Relaxed surfaces of Ra5Nb2O10 (Cmc21)

Miller indices refer to the conventional cell with roughly a = 6.1 Å, b = 10.7 Å, c = 18.3 Å. A slab's termination, or an adsorbate's site, needn't be the most stable one. Unless it was free, the lattice is the bulk crystal's, which may come from another functional.

A (001) slab (8 Nb, 40 O and 20 Ra atoms), relaxed in r2SCAN with the first 42 atoms held:
68
Lattice="6.2238 0 0 0.1046 10.7188 0 0 0 34.5027" pbc="T T F"
O 4.459 1.011 12.541
O 3.137 3.326 12.541
O 1.399 6.37 12.541
O 6.301 8.685 12.541
Ra 0.076 3.596 12.585
Ra 3.24 8.956 12.585
O 1.81 1.033 12.735
O 4.974 6.393 12.735
Nb 3.137 1.791 14.074
Nb 0.078 7.15 14.074
Ra 0.011 0.006 14.701
Ra 3.175 5.366 14.701
O 4.675 2.669 14.853
O 1.616 8.028 14.853
O 3.28 0.192 15.088
O 1.833 2.727 15.088
O 0.221 5.552 15.088
O 4.998 8.087 15.088
Ra 6.092 3.478 16.828
Ra 3.032 8.837 16.828
O 0.643 0.367 17.251
O 3.807 5.726 17.251
Ra 2.912 1.662 17.641
Ra 6.076 7.022 17.641
O 4.869 2.78 19.363
O 1.81 8.139 19.363
O 1.547 2.827 19.55
O 0.161 5.254 19.55
O 4.711 8.187 19.55
O 3.326 10.614 19.55
Ra 3.128 5.339 19.779
Ra 6.292 10.698 19.779
Nb 6.225 3.554 20.42
Nb 3.166 8.913 20.42
O 0.027 2.034 21.832
O 4.929 4.349 21.832
O 3.191 7.393 21.832
O 1.87 9.708 21.832
Ra 3.088 1.763 21.876
Ra 6.253 7.123 21.876
O 1.354 4.326 22.027
O 4.518 9.686 22.027
O 2.507 5.74 8.184
Ra 3.079 8.139 8.339
Ra 0.599 4.062 8.383
O 4.669 2.546 10.129
O 1.316 8.162 10.114
O 1.685 2.609 10.242
O 3.032 0.061 10.27
O 4.663 7.831 10.334
O 6.195 5.436 10.358
Ra 0.138 0.097 10.695
Ra 3.29 5.274 10.711
Nb 3.235 1.771 11.032
Nb 6.286 7.184 11.113
Nb 3.162 8.912 23.383
Nb 0.09 3.609 23.48
Ra 0.092 0.11 23.789
Ra 3.221 5.294 23.801
O 1.565 8.121 24.111
O 4.769 2.684 24.191
O 3.04 10.588 24.23
O 1.492 2.73 24.345
O 6.152 5.253 24.349
O 4.417 7.851 24.31
Ra 3.655 1.314 26.12
Ra 6.17 7.885 26.096
O 5.608 10.306 26.283

A (010) slab (8 Nb, 40 O and 20 Ra atoms), relaxed in r2SCAN with the first 24 atoms held:
68
Lattice="6.1713 0 0 0 18.5827 0 0 0 26.8132" pbc="T T F"
Ra 0 6.376 11.355
Ra 0 2.14 11.558
Nb 0 9.943 11.614
Nb 0 12.888 11.644
Ra 0 16.48 11.797
O 1.333 11.476 12.375
O 4.838 11.476 12.375
O 3.086 16.057 12.666
O 0 13.945 13.205
Ra 3.086 0.025 13.394
Ra 3.086 4.237 13.365
O 0 9.163 13.385
Ra 3.086 9.316 13.419
Ra 3.086 13.529 13.448
O 0 18.455 13.428
O 0 4.654 13.609
O 3.086 6.766 14.147
O 1.333 2.185 14.438
O 4.838 2.185 14.438
Ra 0 7.189 15.016
Nb 0 0.651 15.199
Nb 0 3.596 15.17
Ra 0 11.432 15.255
Ra 0 15.667 15.459
O 3.086 18.36 7.981
Ra 0 4.342 8.063
Ra 0 0.253 8.152
O 3.086 4.68 8.246
O 0 6.586 8.864
O 1.696 2.126 9.012
O 4.475 2.126 9.012
Ra 3.086 7.196 9.291
Nb 3.086 0.593 9.649
Nb 3.086 3.556 9.75
Ra 3.086 15.665 10.08
O 0 11.314 10.187
Ra 3.086 11.427 10.228
O 1.586 18.151 10.327
O 4.585 18.151 10.327
O 1.676 4.423 10.703
O 4.495 4.423 10.703
O 1.473 13.76 10.765
O 4.698 13.76 10.765
O 1.512 8.943 10.99
O 4.659 8.943 10.99
O 3.086 1.941 11.261
O 3.086 11.232 15.552
O 1.512 18.234 15.823
O 4.659 18.234 15.823
O 1.473 4.469 16.048
O 4.698 4.469 16.048
O 1.676 13.714 16.11
O 4.495 13.714 16.11
O 1.586 8.859 16.486
O 4.585 8.859 16.486
O 0 2.023 16.626
Ra 3.086 2.135 16.585
Ra 3.086 6.373 16.734
Nb 3.086 12.847 17.063
Nb 3.086 9.885 17.164
Ra 3.086 16.487 17.522
O 1.696 11.417 17.801
O 4.475 11.417 17.801
O 0 15.878 17.949
O 3.086 13.972 18.568
Ra 0 9.545 18.662
Ra 0 13.634 18.75
O 3.086 9.069 18.832

A (001) slab (4 Nb, 20 O and 10 Ra atoms), relaxed in r2SCAN with the first 19 atoms held:
34
Lattice="6.1713 0 0 3.0856 5.405 0 0 0 34.0794" pbc="T T F"
O 4.838 4.373 12.541
O 7.504 4.373 12.541
Ra 3.086 1.849 12.585
O 6.171 2.084 12.735
Nb 6.171 3.612 14.074
Ra 6.171 0.012 14.701
O 6.171 5.384 14.853
O 4.712 2.944 15.088
O 7.631 2.944 15.088
Ra 3.086 1.61 16.828
O 6.171 0.74 17.251
Ra 6.171 3.353 17.641
O 3.086 0.202 19.363
O 1.688 2.745 19.55
O 4.483 2.745 19.55
Ra 3.086 5.363 19.779
Nb 3.086 1.763 20.42
O 1.753 1.032 21.832
O 4.419 1.032 21.832
O 3.086 4.664 8.112
Ra 3.086 2.074 8.39
O 6.171 5.295 10.173
O 4.731 2.665 10.32
O 7.612 2.665 10.32
Ra 6.171 0.063 10.508
Nb 6.171 3.664 11.055
Ra 6.171 3.591 21.751
O 3.086 3.323 22.049
Nb 3.086 1.804 23.416
Ra 6.171 0.053 23.726
O 3.086 0.004 24.122
O 1.586 2.507 24.322
O 4.586 2.507 24.322
Ra 6.171 3.647 25.998

A (111) slab (12 Nb, 60 O and 30 Ra atoms), relaxed in r2SCAN with the first 37 atoms held:
102
Lattice="6.2238 0 0 3.0596 19.3401 0 0 0 30.6149" pbc="T T F"
Ra 3.24 4.389 12.296
O 8.745 18.898 12.356
Ra 6.253 13.825 13.11
O 3.107 1.636 13.447
Ra 6.364 1.88 13.429
Ra 3.032 8.499 13.358
O 1.81 11.128 13.39
O 3.191 13.707 13.357
O 4.711 11.294 13.487
Nb 3.166 11.929 14.427
Ra 6.46 17.868 14.399
Ra 6.339 5.931 14.582
O 7.877 15.747 14.629
O 4.495 15.989 14.638
O 4.563 3.578 14.949
O 3.385 6.252 14.869
O 1.914 3.758 15.025
Nb 3.267 2.001 15.322
Nb 3.191 14.755 15.257
O 6.971 8.282 15.636
O 8.093 13.066 15.582
O 4.518 13.259 15.614
O 4.623 0.771 15.772
O 1.722 0.963 15.779
O 3.326 10.622 15.819
Ra 6.292 10.819 15.964
Nb 3.242 4.835 16.124
Ra 3.416 18.147 16.369
Ra 3.017 8.298 16.989
Ra 6.317 14.862 17.145
O 3.048 15.286 17.074
O 3.242 2.936 17.174
O 4.78 5.34 17.183
O 1.938 5.55 17.304
Ra 6.404 2.904 17.446
O 5.685 17.413 17.505
Ra 3.193 12.339 18.259
O 6.105 2.944 8.211
Ra 3.201 15.013 8.242
O 6.138 15.216 8.243
O 4.767 12.686 8.336
O 7.716 12.727 8.299
Ra 5.726 10.301 8.409
Ra 3.396 3.438 8.492
Nb 6.269 13.472 9.204
O 7.455 17.597 9.442
Ra 3.159 19.32 9.434
O 4.544 17.209 9.522
O 1.498 5.01 9.646
Ra 3.159 7.405 9.598
O 6.488 7.746 9.554
O 4.946 5.204 9.705
Nb 6.423 3.473 9.978
Nb 6.179 16.313 9.998
O 3.957 9.769 10.204
O 1.6 2.241 10.361
O 7.582 14.753 10.375
O 4.885 14.551 10.47
O 4.849 2.431 10.558
O 6.359 11.99 10.56
Nb 6.291 6.323 10.806
Ra 3.131 12.299 10.823
Ra 3.371 0.257 11.344
O 6.362 4.472 11.836
O 1.619 6.912 11.829
O 6.114 16.778 11.844
O 4.923 7.048 11.892
Ra 6.129 9.816 11.955
Ra 3.144 16.287 12.083
O 6.325 12.223 18.437
O 4.987 9.68 18.5
O 0.123 0.172 18.566
Ra 6.187 7.071 18.597
O 1.687 9.834 18.585
Ra 3.287 0.342 18.654
Nb 6.326 10.464 19.617
Ra 3.48 16.45 19.69
Ra 3.258 4.514 19.766
O 4.645 14.074 19.827
O 7.439 14.686 19.751
O 6.484 4.871 20.039
O 1.521 2.196 20.066
O 5.044 2.227 20.053
O 4.044 7.017 20.405
Nb 6.328 13.32 20.404
Nb 0.177 0.491 20.498
O 7.718 11.844 20.627
O 5.023 11.489 20.706
O 6.583 8.997 20.843
Ra 3.193 9.401 20.844
O 7.972 18.709 20.851
O 4.746 18.77 20.864
Nb 6.429 3.349 21.298
Ra 6.786 16.566 22.043
O 2.92 15.799 22.143
O 6.347 1.521 22.215
Ra 3.313 1.763 22.244
O 4.914 4.067 22.21
Ra 5.789 6.517 22.158
Ra 3.32 13.42 22.23
O 6.205 13.856 22.183
O 1.655 3.994 22.269
